Relaxed structures: MgBr2 on PtSSe

In the stack, the two sheets are strained by up to about 3% to share a cell.

The stack (Br24Mg12Pt13S13Se13), relaxed in r2SCAN+rVV10:
75
Lattice="13.1245 0 0 -6.5622 11.3661 0 0 0 23.1515" pbc="T T F"
S 7.569 0.289 7.02
S 4.04 1.172 7.015
S 0.504 2.043 7.016
S 10.095 2.909 7.017
S 6.566 3.788 7.019
S 3.03 4.666 7.021
S -0.501 5.536 7.022
S 9.094 6.407 7.018
S 5.558 7.282 7.015
S 2.018 8.159 7.02
S -1.512 9.033 7.019
S -5.043 9.908 7.012
S 4.538 10.778 7.014
Pt 9.589 0.87 8.225
Pt 6.059 1.75 8.227
Pt 2.524 2.627 8.224
Pt -1.011 3.495 8.227
Pt 8.585 4.369 8.227
Pt 5.052 5.244 8.227
Pt 1.516 6.121 8.23
Pt -2.015 6.993 8.228
Pt 7.578 7.866 8.22
Pt 4.04 8.739 8.223
Pt 0.504 9.616 8.229
Pt -3.026 10.494 8.221
Pt -6.562 11.365 8.214
Se 2.014 0.586 9.545
Se 6.063 9.322 9.542
Se 11.606 1.449 9.551
Se 8.077 2.328 9.564
Se 4.544 3.208 9.562
Se 1.007 4.078 9.561
Se -2.523 4.953 9.563
Se 7.077 5.827 9.557
Se 3.54 6.698 9.561
Se 0.002 7.578 9.566
Se -3.529 8.457 9.551
Se 2.526 10.194 9.558
Se -1.01 11.08 9.56
Br 2.5 0.159 13.143
Br 9.058 0.177 13.126
Br -0.769 2.073 13.137
Br 5.785 2.062 13.121
Br 2.502 3.958 13.119
Br 9.056 3.963 13.115
Br -0.787 5.848 13.12
Br 5.763 5.851 13.127
Br -4.07 7.741 13.137
Br 2.497 7.756 13.124
Br -0.786 9.637 13.119
Br 5.773 9.65 13.143
Mg 3.594 2.058 14.633
Mg 10.153 2.062 14.629
Mg 0.309 7.746 14.626
Mg 6.874 7.737 14.633
Mg 0.293 0.163 14.668
Mg 6.851 0.167 14.655
Mg 0.319 3.976 14.655
Mg 6.88 3.976 14.655
Mg -2.992 5.847 14.654
Mg 3.569 5.849 14.654
Mg -2.963 9.657 14.66
Mg 3.598 9.659 14.658
Br 4.686 0.174 16.174
Br 11.243 0.177 16.175
Br 1.408 2.067 16.159
Br 7.968 2.066 16.157
Br -1.879 3.958 16.157
Br 4.685 3.955 16.158
Br 1.401 5.858 16.169
Br 7.962 5.856 16.173
Br -1.875 7.746 16.155
Br 4.685 7.747 16.158
Br -5.159 9.638 16.163
Br 1.402 9.641 16.157
